Relaxed point defects in Ga2S3 (P61)

Each is one defect in a periodic cell, named by the atoms that it adds and removes. Nearby atoms may have rearranged, and its site needn't be the most stable one. Unless it was free, the lattice is the bulk crystal's, which may come from another functional.

Fe in place of one Ga atom (FeGa35S54, charge -3, atomic moments summing to 2.1 μB), relaxed in r2SCAN:
90
Lattice="9.7198 5.6117 0 0 11.2234 0 0 0 18.1397" pbc="T T T"
Ga 2.213 7.481 0.02
Fe 8.825 7.593 0
Ga 5.321 9.331 0.042
Ga 8.445 14.958 0.02
Ga 5.476 13.204 0.115
S 7.503 9.36 0.648
S 4.338 3.804 0.673
S 0.986 5.691 0.727
S 7.609 5.726 0.672
S 1.013 9.372 0.658
S 4.248 11.287 0.691
S 7.6 13.038 0.721
S 4.276 7.522 0.779
S 1.201 1.772 0.923
Ga 4.349 3.549 2.859
Ga 7.585 5.68 2.915
Ga 1.06 9.169 2.937
Ga 7.496 9.16 2.886
Ga 1.101 5.636 2.988
Ga 4.314 11.286 2.978
S 2.133 3.688 3.702
S 5.367 5.501 3.696
S 5.294 9.33 3.735
S 2.084 11.148 3.677
S 8.591 11.127 3.685
S 8.595 14.931 3.716
S 2.052 7.436 3.868
S 5.249 13.044 3.916
S 8.393 7.452 3.973
Ga 8.805 11.117 5.949
Ga 2.171 3.808 5.972
Ga 5.587 5.513 5.952
Ga 5.373 9.427 6.01
Ga 2.319 11.123 5.951
Ga 8.653 15.017 6.002
S 1.168 1.8 6.687
S 4.415 7.405 6.708
S 7.65 13.016 6.695
S 4.356 3.699 6.752
S 1.127 9.293 6.752
S 7.57 9.319 6.758
S 1.07 5.481 6.907
S 7.561 5.464 6.933
S 4.292 11.114 6.93
Ga 1.258 1.957 8.985
Ga 4.505 7.558 9
Ga 7.744 13.172 8.991
Ga 4.29 3.773 9.054
Ga 1.056 9.368 9.059
Ga 7.528 9.384 9.061
S 2.289 7.51 9.723
S 8.762 7.52 9.709
S 5.531 13.139 9.727
S 5.474 5.614 9.775
S 2.23 11.225 9.764
S 8.717 11.23 9.777
S 2.255 3.697 9.895
S 5.498 9.299 9.913
S 8.747 14.902 9.915
Ga 8.671 7.647 12.034
Ga 2.211 7.671 12.042
Ga 5.405 5.605 12.115
Ga 2.157 11.219 12.101
Ga 8.624 11.226 12.11
Ga 5.437 13.277 12.051
S 1.138 1.939 12.739
S 1.143 5.721 12.715
S 7.627 5.692 12.702
S 4.387 11.327 12.748
S 4.374 7.547 12.816
S 7.601 13.157 12.827
S 4.384 3.803 12.871
S 1.159 9.413 12.873
S 7.642 9.41 12.867
Ga 1.043 1.84 15.094
Ga 0.991 5.655 15.054
Ga 7.519 5.788 15.085
Ga 4.214 11.332 15.104
Ga 4.364 7.446 15.181
Ga 7.596 13.062 15.205
S 2.101 3.796 15.802
S 5.429 5.642 15.824
S 2.141 7.525 15.813
S 8.637 7.58 15.833
S 5.363 9.438 15.808
S 2.15 11.283 15.829
S 8.596 15.048 15.812
S 8.659 11.249 15.866
S 5.397 13.149 15.864
Ga 0.891 3.553 17.856

Fe in place of one Ga atom (FeGa35S54, charge -2, atomic moments summing to 2.8 μB), relaxed in r2SCAN:
90
Lattice="9.7198 5.6117 0 0 11.2234 0 0 0 18.1397" pbc="T T T"
S 4.211 3.72 0.656
S 1.02 5.629 0.7
S 7.506 5.611 0.705
S 0.974 9.327 0.663
S 7.459 9.306 0.652
S 4.261 11.228 0.699
S 0.985 1.954 0.856
S 4.232 7.55 0.854
S 7.464 13.142 0.857
Ga 4.307 3.556 2.957
Ga 1.114 5.631 3.014
Ga 7.593 5.619 3.016
Ga 1.072 9.154 2.964
Ga 7.543 9.157 2.956
Ga 4.358 11.235 3.014
S 2.134 3.691 3.722
S 5.361 5.509 3.675
S 5.366 9.29 3.73
S 2.127 11.109 3.664
S 8.601 11.119 3.661
S 8.617 14.901 3.738
S 8.551 7.416 3.85
S 5.318 13.036 3.846
S 2.089 7.418 3.856
Ga 5.543 5.511 5.998
Ga 2.3 11.135 5.985
Ga 8.767 11.116 5.985
Ga 2.164 3.778 6.054
Ga 5.416 9.395 6.064
Ga 8.644 15.009 6.068
S 1.145 1.798 6.661
S 4.387 7.403 6.708
S 7.598 9.299 6.743
S 7.624 13.021 6.7
S 4.362 3.682 6.756
S 1.086 5.54 6.817
S 7.569 5.539 6.85
S 1.119 9.306 6.77
S 4.33 11.153 6.824
Ga 1.14 1.965 9.018
Ga 4.483 7.539 9.047
Ga 7.731 13.13 9.034
Ga 4.255 3.749 9.103
Ga 7.569 9.29 9.134
Ga 1.046 9.393 9.119
S 2.254 7.504 9.746
S 8.721 7.451 9.705
S 5.505 13.117 9.75
S 2.189 3.738 9.837
S 5.453 5.59 9.796
S 5.455 9.35 9.807
S 8.71 11.211 9.788
S 2.21 11.256 9.778
S 8.692 14.936 9.859
Fe 8.659 7.606 12.03
Ga 2.178 7.667 12.069
Ga 8.53 11.173 12.144
Ga 2.135 11.268 12.13
Ga 5.419 13.268 12.079
Ga 5.417 5.522 12.16
S 1.105 5.72 12.744
S 4.421 11.27 12.74
S 1.112 1.943 12.774
S 4.264 3.756 12.839
S 7.585 5.725 12.765
S 4.359 7.508 12.802
S 7.616 13.244 12.788
S 1.159 9.427 12.896
S 7.587 9.409 12.891
Ga 1.136 1.79 15.014
Ga 0.944 5.715 15.033
Ga 7.386 5.693 15.003
Ga 4.201 11.307 15.028
Ga 4.339 7.421 15.1
Ga 7.588 13.062 15.084
S 2.1 3.827 15.77
S 8.646 7.506 15.792
S 2.134 7.563 15.815
S 5.368 9.417 15.772
S 5.389 13.151 15.814
S 8.587 15.038 15.8
S 5.398 5.712 15.99
S 2.22 11.336 15.986
S 8.66 11.342 15.952
Ga 1.987 3.674 18.049
Ga 8.703 7.446 18.071
Ga 2.212 7.473 18.117
Ga 5.242 9.276 18.063
Ga 5.444 13.081 18.119
Ga 8.471 14.873 18.076

Fe in place of one Ga atom (FeGa35S54, atomic moments summing to 4.4 μB), relaxed in r2SCAN:
90
Lattice="9.7198 5.6117 0 0 11.2234 0 0 0 18.1397" pbc="T T T"
Ga 2.202 7.473 0.003
Ga 8.683 7.461 0.001
S 4.22 3.724 0.66
S 1.002 5.623 0.698
S 7.485 5.61 0.708
S 0.978 9.34 0.66
S 7.459 9.331 0.654
S 4.241 11.23 0.703
S 1.006 1.915 0.824
S 4.246 7.528 0.819
S 7.489 13.114 0.802
Ga 4.299 3.563 2.97
Ga 1.094 5.636 3.021
Ga 7.58 5.628 3.028
Ga 1.065 9.164 2.968
Ga 7.534 9.163 2.963
Ga 4.345 11.248 3.024
S 2.115 3.684 3.722
S 5.348 5.524 3.686
S 5.356 9.293 3.728
S 2.112 11.126 3.679
S 8.583 11.127 3.676
S 8.603 14.903 3.729
S 2.084 7.422 3.844
S 8.557 7.425 3.844
S 5.322 13.044 3.841
Ga 2.15 3.794 6.039
Ga 5.543 5.524 5.996
Ga 5.398 9.408 6.047
Ga 2.31 11.125 5.989
Ga 8.779 11.13 5.987
Ga 8.635 15.022 6.046
S 1.14 1.796 6.688
S 4.351 3.684 6.745
S 4.378 7.417 6.706
S 7.597 9.292 6.742
S 7.618 13.028 6.701
S 1.116 9.292 6.75
S 1.079 5.534 6.862
S 7.563 5.537 6.87
S 4.328 11.149 6.864
Ga 1.246 1.942 8.995
Ga 4.487 7.552 9.018
Ga 7.717 13.174 9.011
Ga 4.275 3.763 9.064
Ga 1.04 9.376 9.072
Ga 7.515 9.368 9.064
S 2.264 7.506 9.725
S 8.756 7.529 9.718
S 5.497 13.115 9.722
S 5.476 5.605 9.783
S 2.24 11.223 9.773
S 8.71 11.227 9.766
S 2.234 3.7 9.883
S 5.469 9.325 9.884
S 8.713 14.932 9.888
Fe 8.678 7.591 12.021
Ga 2.185 7.685 12.031
Ga 5.413 13.269 12.032
Ga 5.361 5.574 12.105
Ga 2.146 11.212 12.097
Ga 8.636 11.219 12.083
S 1.143 5.717 12.746
S 4.385 11.301 12.747
S 1.113 1.924 12.814
S 7.576 5.683 12.776
S 4.361 7.541 12.801
S 7.597 13.159 12.79
S 4.363 3.778 12.901
S 1.158 9.416 12.918
S 7.707 9.361 12.858
Ga 1.096 1.819 15.121
Ga 0.946 5.709 15.057
Ga 7.404 5.689 15.071
Ga 4.32 7.424 15.116
Ga 4.181 11.31 15.052
Ga 7.571 13.036 15.111
S 2.107 3.816 15.777
S 2.118 7.548 15.823
S 8.609 7.527 15.826
S 5.345 9.415 15.767
S 5.37 13.148 15.813
S 8.587 15.022 15.778
S 2.165 11.3 15.939
S 8.621 11.252 15.873
S 5.385 5.684 15.951
Ga 1.997 3.674 18.084
Ga 5.239 9.287 18.079
Ga 5.439 13.076 18.135
Ga 8.475 14.886 18.086

Mg in place of one Ga atom (Ga35MgS54, charge -1), relaxed in r2SCAN:
90
Lattice="9.7198 5.6117 0 0 11.2234 0 0 0 18.1397" pbc="T T T"
Ga 2.205 7.482 0.009
Mg 8.71 7.483 0.036
Ga 5.441 13.076 0.025
S 4.311 3.787 0.646
S 7.41 5.539 0.73
S 1.049 5.607 0.682
S 0.958 9.331 0.67
S 7.412 9.455 0.695
S 4.164 11.263 0.686
S 4.251 7.547 0.815
S 7.517 13.024 0.761
S 1.171 1.915 0.869
Ga 4.291 3.568 2.945
Ga 7.486 9.175 2.936
Ga 1.084 5.625 2.993
Ga 7.553 5.612 2.987
Ga 1.036 9.156 2.967
Ga 4.293 11.261 2.995
S 2.108 3.683 3.727
S 5.326 5.514 3.705
S 5.312 9.317 3.734
S 2.071 11.125 3.692
S 8.58 11.117 3.69
S 8.576 14.893 3.739
S 8.481 7.426 3.85
S 5.288 13.039 3.834
S 2.047 7.415 3.857
Ga 2.154 3.79 6.033
Ga 5.54 5.509 5.992
Ga 5.374 9.418 6.036
Ga 2.292 11.12 5.987
Ga 8.78 11.119 5.98
Ga 8.621 15.007 6.039
S 1.133 1.794 6.7
S 4.38 7.409 6.706
S 7.573 9.293 6.748
S 7.614 13.011 6.707
S 4.352 3.67 6.754
S 1.1 9.285 6.753
S 1.067 5.505 6.887
S 7.548 5.506 6.896
S 4.299 11.141 6.889
Ga 1.244 1.941 9.004
Ga 4.484 7.545 9.009
Ga 7.731 13.153 9.01
Ga 4.284 3.748 9.068
Ga 1.041 9.366 9.07
Ga 7.518 9.362 9.068
S 2.268 7.501 9.731
S 8.747 7.498 9.719
S 5.512 13.105 9.727
S 5.47 5.601 9.778
S 2.236 11.216 9.768
S 8.717 11.209 9.775
S 2.243 3.69 9.891
S 5.474 9.302 9.892
S 8.722 14.908 9.898
Ga 2.201 7.67 12.044
Ga 8.679 7.656 12.039
Ga 5.432 13.268 12.04
Ga 5.392 5.591 12.105
Ga 2.151 11.212 12.094
Ga 8.636 11.204 12.103
S 7.629 5.687 12.716
S 4.385 11.31 12.745
S 1.146 1.942 12.769
S 1.149 5.714 12.752
S 4.373 7.54 12.815
S 7.605 13.146 12.813
S 4.408 3.789 12.905
S 1.168 9.412 12.904
S 7.63 9.406 12.869
Ga 7.486 5.724 15.043
Ga 1.094 1.826 15.104
Ga 0.977 5.694 15.076
Ga 4.355 7.434 15.148
Ga 4.192 11.308 15.065
Ga 7.583 13.041 15.147
S 8.641 7.547 15.725
S 2.147 3.81 15.761
S 2.145 7.55 15.821
S 5.356 9.431 15.796
S 5.375 13.145 15.824
S 8.588 15.024 15.809
S 5.446 5.68 15.897
S 2.16 11.283 15.89
S 8.658 11.27 15.898
Ga 2.072 3.632 18.096
Ga 5.247 9.339 18.129
Ga 8.426 14.878 18.135

Mg in place of one Ga atom (Ga35MgS54, charge +1), relaxed in r2SCAN:
90
Lattice="9.7198 5.6117 0 0 11.2234 0 0 0 18.1397" pbc="T T T"
Ga 2.183 7.406 0.024
Ga 8.684 7.388 0.014
Ga 5.431 13.01 0.007
S 7.578 12.892 0.548
S 7.456 9.26 0.642
S 4.247 3.677 0.659
S 7.475 5.531 0.718
S 0.977 5.558 0.684
S 0.984 9.29 0.655
S 4.232 11.174 0.714
S 1.017 1.839 0.819
S 4.237 7.443 0.801
Ga 4.305 3.559 2.987
Ga 1.08 5.618 3.03
Ga 7.577 5.613 3.048
Ga 7.532 9.15 2.97
Ga 1.076 9.16 2.981
Ga 4.345 11.238 3.041
S 2.118 3.67 3.721
S 5.347 5.526 3.694
S 5.353 9.279 3.73
S 2.116 11.126 3.695
S 8.571 11.127 3.663
S 8.607 14.884 3.721
S 2.104 7.403 3.816
S 8.581 7.413 3.822
S 5.39 13.036 3.774
Ga 2.138 3.802 6.047
Ga 5.543 5.535 6.011
Ga 5.386 9.423 6.048
Ga 2.296 11.147 6.015
Ga 8.772 11.156 5.98
Ga 8.633 15.035 6.041
S 1.119 1.816 6.7
S 4.345 3.695 6.739
S 4.393 7.436 6.746
S 1.113 9.296 6.747
S 7.59 9.32 6.742
S 7.597 13.051 6.69
S 1.071 5.556 6.852
S 7.569 5.551 6.87
S 4.324 11.165 6.873
Ga 1.195 1.994 9.014
Ga 7.689 13.237 8.987
Ga 4.254 3.793 9.053
Ga 4.538 7.581 9.054
Ga 1.04 9.412 9.06
Ga 7.551 9.367 9.053
S 2.306 7.565 9.733
S 5.469 13.134 9.699
S 5.493 5.608 9.786
S 8.754 7.601 9.789
S 2.221 11.267 9.763
S 8.686 11.291 9.783
S 2.222 3.744 9.878
S 8.723 14.952 9.908
S 5.55 9.321 9.985
Ga 2.274 7.784 12.018
Ga 8.701 11.611 12.032
Ga 5.331 13.316 11.994
Ga 5.372 5.57 12.101
Ga 2.13 11.262 12.071
Mg 8.665 7.784 12.229
S 1.207 5.768 12.632
S 4.394 11.304 12.72
S 7.553 13.456 12.744
S 7.54 5.734 12.825
S 4.412 7.556 12.836
S 1.245 1.983 12.888
S 4.31 3.817 12.904
S 1.193 9.456 12.935
S 7.793 10.038 13.458
Ga 1.109 5.566 14.912
Ga 4.153 11.226 15.018
Ga 7.429 13.109 15.012
Ga 1.125 1.673 15.125
Ga 7.348 5.613 15.073
Ga 4.295 7.346 15.136
S 8.467 10.923 15.236
S 2.095 3.711 15.803
S 2.036 7.448 15.81
S 8.629 7.411 15.828
S 5.298 9.339 15.792
S 5.302 13.083 15.798
S 8.579 14.933 15.783
S 5.351 5.619 16.004
S 2.191 11.196 16.004
Ga 2.012 3.617 18.125
Ga 5.222 9.226 18.111
Ga 8.486 14.821 18.117

Mg in place of one Ga atom (Ga35MgS54, atomic moments summing to 0.6 μB), relaxed in r2SCAN:
90
Lattice="9.7198 5.6117 0 0 11.2234 0 0 0 18.1397" pbc="T T T"
Ga 2.192 7.449 0.008
S 7.455 9.288 0.644
S 4.238 3.7 0.658
S 0.996 5.594 0.678
S 7.483 5.579 0.717
S 0.979 9.321 0.662
S 4.244 11.203 0.705
S 7.533 13.009 0.691
S 1.011 1.894 0.836
S 4.231 7.498 0.831
Ga 4.302 3.558 2.974
Ga 1.085 5.625 3.011
Ga 7.579 5.616 3.04
Ga 1.072 9.16 2.974
Ga 7.537 9.152 2.96
Ga 4.349 11.241 3.024
S 2.118 3.681 3.716
S 5.347 5.521 3.691
S 5.357 9.286 3.726
S 2.119 11.12 3.686
S 8.576 11.126 3.658
S 8.606 14.89 3.725
S 2.085 7.407 3.836
S 8.565 7.416 3.839
S 5.345 13.037 3.822
Ga 2.149 3.793 6.04
Ga 5.543 5.523 6.007
Ga 5.4 9.412 6.044
Ga 2.31 11.133 6.001
Ga 8.773 11.141 5.972
Ga 8.636 15.023 6.047
S 1.142 1.802 6.684
S 4.351 3.686 6.744
S 4.399 7.426 6.739
S 1.117 9.294 6.747
S 7.599 9.306 6.727
S 7.609 13.035 6.694
S 1.073 5.542 6.845
S 7.568 5.542 6.863
S 4.33 11.144 6.878
Ga 1.202 1.966 9.005
Ga 7.572 9.354 9.046
Ga 7.703 13.196 9.004
Ga 4.263 3.772 9.069
Ga 4.533 7.568 9.055
Ga 1.05 9.399 9.07
S 2.299 7.544 9.732
S 8.747 7.534 9.697
S 5.483 13.121 9.719
S 5.484 5.598 9.792
S 2.234 11.252 9.771
S 8.708 11.26 9.774
S 2.212 3.734 9.851
S 8.719 14.946 9.88
S 5.555 9.312 9.957
Ga 2.219 7.729 12.033
Ga 5.375 13.292 12.034
Ga 5.364 5.536 12.123
Mg 8.614 7.742 12.136
Ga 2.142 11.256 12.095
Ga 8.625 11.409 12.072
S 1.152 5.759 12.702
S 4.399 11.289 12.731
S 7.538 5.659 12.811
S 4.379 7.52 12.824
S 7.582 13.35 12.755
S 1.21 1.965 12.851
S 4.278 3.779 12.879
S 1.182 9.446 12.925
S 7.634 9.744 13.144
Ga 0.996 5.656 15.001
Ga 4.182 11.273 15.03
Ga 7.523 13.067 15.047
Ga 1.131 1.748 15.098
Ga 7.373 5.635 15.065
Ga 4.309 7.369 15.129
S 8.542 11.114 15.593
S 2.104 3.779 15.782
S 8.635 7.449 15.822
S 2.083 7.51 15.821
S 5.317 9.368 15.781
S 5.351 13.125 15.798
S 8.591 14.975 15.793
S 5.376 5.651 16.002
S 2.205 11.273 15.993
Ga 2.011 3.644 18.084
Ga 8.694 7.423 18.134
Ga 5.228 9.251 18.086
Ga 5.438 13.045 18.125
Ga 8.479 14.861 18.103

Cr in place of one Ga atom (CrGa35S54, charge +3, atomic moments summing to 3.1 μB), relaxed in r2SCAN:
90
Lattice="9.7198 5.6117 0 0 11.2234 0 0 0 18.1397" pbc="T T T"
Ga 8.673 7.434 0.021
Ga 5.432 13.041 0.005
S 4.23 3.69 0.676
S 0.976 5.579 0.693
S 7.477 5.579 0.715
S 4.261 7.42 0.74
S 0.99 9.319 0.663
S 7.464 9.304 0.672
S 4.227 11.186 0.711
S 1.015 1.852 0.822
S 7.488 13.071 0.826
Ga 4.306 3.54 2.983
Ga 1.111 5.595 3.014
Ga 7.589 5.583 3.029
Ga 1.076 9.162 2.973
Ga 7.561 9.156 2.98
Ga 4.348 11.195 3.027
S 2.13 3.647 3.737
S 5.365 5.501 3.69
S 2.188 7.397 3.739
S 5.381 9.25 3.729
S 2.119 11.128 3.682
S 8.607 11.121 3.69
S 8.621 14.86 3.737
S 8.613 7.385 3.831
S 5.369 12.998 3.831
Ga 5.539 5.543 5.999
Ga 5.415 9.404 6.044
Ga 2.288 11.158 5.99
Ga 8.784 11.16 6
Ga 2.16 3.82 6.051
Ga 8.663 15.018 6.05
S 1.128 1.834 6.716
S 4.372 7.44 6.707
S 1.148 9.3 6.747
S 7.608 13.056 6.707
S 4.369 3.701 6.755
S 1.12 5.619 6.806
S 7.616 5.611 6.799
S 7.618 9.305 6.76
S 4.37 11.23 6.77
Ga 1.266 1.961 9.015
Ga 4.453 7.585 9.017
Ga 7.696 13.203 9.015
Ga 4.271 3.788 9.071
Ga 1.036 9.386 9.067
Ga 7.474 9.422 9.071
S 2.234 7.51 9.731
S 8.719 11.257 9.75
S 5.482 13.139 9.736
S 5.481 5.648 9.758
S 8.737 7.567 9.801
S 5.409 9.406 9.836
S 2.253 11.233 9.753
S 8.673 15.02 9.818
S 2.225 3.738 9.89
Ga 2.173 7.692 12.034
Ga 5.399 13.293 12.036
Ga 5.315 5.616 12.057
Cr 8.688 7.581 12.053
Ga 2.15 11.2 12.066
Ga 8.694 11.278 12.055
S 1.07 1.93 12.82
S 1.165 5.702 12.754
S 7.564 5.771 12.786
S 4.355 7.578 12.795
S 7.746 9.319 12.787
S 4.355 11.336 12.767
S 7.585 13.147 12.799
S 1.108 9.431 12.881
S 4.415 3.823 12.965
Ga 0.936 5.685 15.073
Ga 7.412 5.669 15.131
Ga 4.293 7.442 15.111
Ga 4.164 11.311 15.081
Ga 7.547 13.006 15.128
Ga 1.075 1.818 15.175
S 2.113 3.793 15.792
S 2.088 7.541 15.814
S 8.581 7.527 15.844
S 5.336 9.408 15.774
S 8.584 11.186 15.829
S 5.347 13.146 15.831
S 8.573 14.989 15.796
S 2.123 11.256 15.926
S 5.354 5.689 15.975
Ga 2.007 3.645 18.108
Ga 2.16 7.435 18.136
Ga 5.248 9.264 18.09
Ga 8.481 14.857 18.113

Cr in place of one Ga atom (CrGa35S54, charge +1, atomic moments summing to 1.9 μB), loosely relaxed in r2SCAN:
90
Lattice="9.7198 5.6117 0 0 11.2234 0 0 0 18.1397" pbc="T T T"
Cr 8.64 7.444 0.519
S 7.483 9.432 0.619
S 4.265 3.717 0.66
S 7.513 5.474 0.662
S 1.05 5.613 0.705
S 1.011 9.311 0.655
S 4.275 11.221 0.714
S 1.081 1.955 0.758
S 4.306 7.533 0.828
S 7.514 13.085 0.836
Ga 7.457 9.33 2.923
Ga 4.261 3.518 2.972
Ga 7.452 5.441 2.988
Ga 1.132 5.615 3.033
S 8.638 7.391 2.995
Ga 1.074 9.148 2.963
Ga 4.337 11.235 3.035
S 2.092 3.645 3.748
S 5.277 5.513 3.68
S 2.106 11.117 3.682
S 8.61 11.154 3.708
S 8.614 14.842 3.744
S 2.1 7.413 3.849
S 5.352 9.269 3.76
S 5.325 13.028 3.848
Ga 5.502 5.524 6.016
Ga 2.283 11.13 6.007
Ga 8.774 11.159 6.032
Ga 2.144 3.79 6.084
Ga 5.382 9.418 6.105
Ga 8.627 15.023 6.072
S 7.611 5.683 6.63
S 1.116 1.802 6.717
S 4.361 7.423 6.73
S 7.599 9.292 6.736
S 7.591 13.048 6.732
S 4.357 3.682 6.782
S 1.104 9.295 6.765
S 1.088 5.556 6.868
S 4.309 11.178 6.864
Ga 1.216 1.938 9.043
Ga 4.259 3.756 9.12
Ga 4.471 7.55 9.054
Ga 1.013 9.379 9.095
Ga 7.513 9.357 9.083
Ga 7.694 13.167 9.053
S 2.24 7.508 9.739
S 5.47 13.094 9.738
S 5.485 5.603 9.784
S 8.716 7.496 9.766
S 2.212 11.223 9.805
S 8.705 11.216 9.776
S 8.661 14.978 9.85
S 2.201 3.707 9.904
S 5.458 9.341 9.873
Ga 2.179 7.676 12.047
Ga 5.403 13.276 12.047
Ga 5.396 5.585 12.124
Ga 8.643 7.676 12.085
Ga 2.097 11.207 12.13
Ga 8.609 11.2 12.099
S 1.128 5.711 12.74
S 7.608 5.736 12.845
S 4.365 7.544 12.791
S 4.337 11.324 12.769
S 7.594 13.162 12.778
S 1.079 1.913 12.901
S 4.377 3.798 12.907
S 1.14 9.398 12.942
S 7.635 9.422 12.959
Ga 0.94 5.721 15.038
Ga 4.337 7.425 15.1
Ga 4.165 11.34 15.071
Ga 7.574 13.037 15.083
Ga 1.023 1.817 15.23
Ga 7.433 5.757 15.174
S 2.134 3.827 15.717
S 5.353 9.433 15.741
S 8.608 15.017 15.735
S 2.143 7.549 15.824
S 5.381 13.167 15.823
S 5.371 5.674 15.946
S 8.652 11.316 15.937
S 2.183 11.338 16.035
S 8.644 7.453 16.199
Ga 2.084 3.745 17.986
Ga 5.23 9.293 18.018
Ga 8.549 14.767 18
Ga 2.263 7.462 18.132
Ga 5.477 13.056 18.126

Cr in place of one Ga atom (CrGa35S54, charge -1, atomic moments summing to 3.3 μB), relaxed in r2SCAN:
90
Lattice="9.7198 5.6117 0 0 11.2234 0 0 0 18.1397" pbc="T T T"
S 4.216 3.718 0.648
S 7.459 9.315 0.648
S 1.004 5.617 0.691
S 7.496 5.611 0.707
S 0.974 9.33 0.661
S 4.249 11.229 0.702
S 0.999 1.928 0.842
S 7.474 13.128 0.832
S 4.225 7.545 0.85
Ga 4.305 3.556 2.956
Ga 1.107 5.625 3.01
Ga 7.593 5.625 3.022
Ga 1.07 9.161 2.966
Ga 7.544 9.156 2.955
Ga 4.351 11.24 3.02
S 2.129 3.68 3.723
S 5.36 5.51 3.681
S 5.368 9.292 3.727
S 2.118 11.12 3.673
S 8.594 11.121 3.661
S 8.611 14.901 3.735
S 2.08 7.416 3.847
S 8.564 7.42 3.848
S 5.317 13.039 3.848
Ga 2.162 3.788 6.047
Ga 5.549 5.514 5.997
Ga 2.316 11.126 5.986
Ga 8.778 11.122 5.977
Ga 5.412 9.4 6.055
Ga 8.646 15.015 6.058
S 1.156 1.794 6.68
S 4.393 7.406 6.712
S 1.128 9.291 6.75
S 7.61 9.288 6.73
S 7.626 13.023 6.697
S 4.365 3.68 6.751
S 1.081 5.535 6.845
S 4.34 11.154 6.845
S 7.571 5.537 6.864
Ga 1.217 1.948 9.005
Ga 4.503 7.544 9.038
Ga 7.733 13.164 9.016
Ga 4.294 3.768 9.083
Ga 7.559 9.336 9.074
Ga 1.055 9.379 9.081
S 2.27 7.501 9.727
S 8.772 7.525 9.721
S 5.511 13.116 9.728
S 2.235 3.718 9.844
S 5.494 5.605 9.799
S 5.473 9.351 9.825
S 2.251 11.224 9.762
S 8.709 11.232 9.779
S 8.715 14.947 9.864
Ga 2.164 7.644 12.041
Ga 5.408 5.54 12.15
Cr 8.668 7.794 12.093
Ga 2.16 11.2 12.095
Ga 8.532 11.233 12.105
Ga 5.412 13.272 12.051
S 1.08 5.7 12.742
S 4.406 11.279 12.739
S 1.185 1.903 12.797
S 7.574 5.692 12.819
S 4.341 7.501 12.803
S 7.599 13.256 12.792
S 4.303 3.767 12.866
S 1.162 9.401 12.903
S 7.431 9.518 12.866
Ga 0.929 5.695 15.045
Ga 4.194 11.3 15.036
Ga 1.117 1.773 15.071
Ga 7.369 5.669 15.058
Ga 4.319 7.411 15.108
Ga 7.574 13.046 15.096
S 2.093 3.805 15.766
S 2.115 7.538 15.817
S 8.628 7.499 15.807
S 5.344 9.403 15.776
S 5.372 13.148 15.808
S 8.58 15.022 15.796
S 8.621 11.282 15.906
S 5.375 5.7 16.005
S 2.202 11.3 15.974
Ga 1.993 3.664 18.062
Ga 2.199 7.466 18.13
Ga 8.697 7.451 18.107
Ga 5.235 9.277 18.076
Ga 5.442 13.074 18.122
Ga 8.472 14.878 18.086

Cr in place of one Ga atom (CrGa35S54, charge -3, atomic moments summing to 3.3 μB), loosely relaxed in r2SCAN:
90
Lattice="9.7198 5.6117 0 0 11.2234 0 0 0 18.1397" pbc="T T T"
Ga 1.997 3.603 0.008
Ga 5.311 9.306 0.009
Ga 5.437 13.06 0.048
Ga 2.209 7.498 0.059
Ga 8.405 14.895 0.069
S 7.479 9.263 0.646
S 4.255 3.735 0.672
S 1.047 5.63 0.71
S 0.955 9.348 0.699
S 4.197 11.227 0.716
S 7.531 12.978 0.731
S 7.42 5.525 0.847
S 4.258 7.543 0.836
S 0.928 2.085 1.098
Ga 7.54 9.105 2.896
Ga 4.277 3.555 2.98
Ga 1.067 5.616 3.036
Ga 1.053 9.161 2.997
Ga 4.325 11.223 3.037
Ga 7.564 5.58 3.072
S 5.314 5.485 3.734
S 2.082 11.13 3.697
S 8.576 11.075 3.687
S 2.114 3.678 3.772
S 2.089 7.41 3.83
S 5.363 9.307 3.752
S 5.322 13.03 3.816
S 8.603 14.855 3.788
S 8.412 7.396 3.997
Ga 5.518 5.506 6.023
Ga 8.716 11.016 6.014
Ga 2.273 11.151 6.008
Ga 2.132 3.794 6.093
Ga 5.468 9.428 6.081
Ga 8.616 14.983 6.09
S 1.087 1.807 6.721
S 4.367 7.409 6.696
S 7.604 13.006 6.707
S 4.344 3.652 6.767
S 1.064 5.577 6.801
S 1.111 9.289 6.759
S 4.304 11.176 6.817
S 7.539 5.502 6.901
S 7.538 9.361 6.927
Ga 4.454 7.533 8.999
Ga 7.716 13.153 9
Ga 1.095 1.956 9.059
Ga 4.236 3.74 9.081
Ga 1.037 9.376 9.078
S 2.226 7.485 9.739
S 2.23 11.238 9.719
S 2.157 3.76 9.787
S 5.417 5.599 9.777
S 5.253 9.42 9.755
S 8.775 11.29 9.786
S 5.498 13.124 9.771
S 8.69 7.427 9.884
S 8.699 14.937 9.857
Ga 7.467 9.356 10.016
Ga 2.247 7.691 12.046
Ga 2.251 11.233 12.047
Ga 5.378 5.507 12.127
Ga 8.691 11.394 12.113
Ga 5.425 13.275 12.098
Cr 8.758 7.549 12.351
S 7.465 9.573 12.371
S 1.436 2.002 12.631
S 7.547 5.446 12.655
S 1.18 5.745 12.801
S 4.407 7.504 12.833
S 4.478 11.264 12.78
S 4.265 3.758 12.871
S 1.241 9.45 12.9
S 7.611 13.289 12.854
S 8.648 7.687 14.761
Ga 1.184 1.841 14.887
Ga 7.506 5.711 14.936
Ga 0.995 5.702 15.125
Ga 4.185 11.32 15.081
Ga 4.382 7.425 15.162
Ga 7.605 13.091 15.178
S 2.122 3.81 15.827
S 5.346 9.441 15.807
S 8.615 11.217 15.787
S 5.385 13.156 15.848
S 2.162 7.55 15.859
S 8.603 15.06 15.884
S 5.542 5.75 15.987
S 2.161 11.397 15.961
Ga 8.843 7.255 17.73
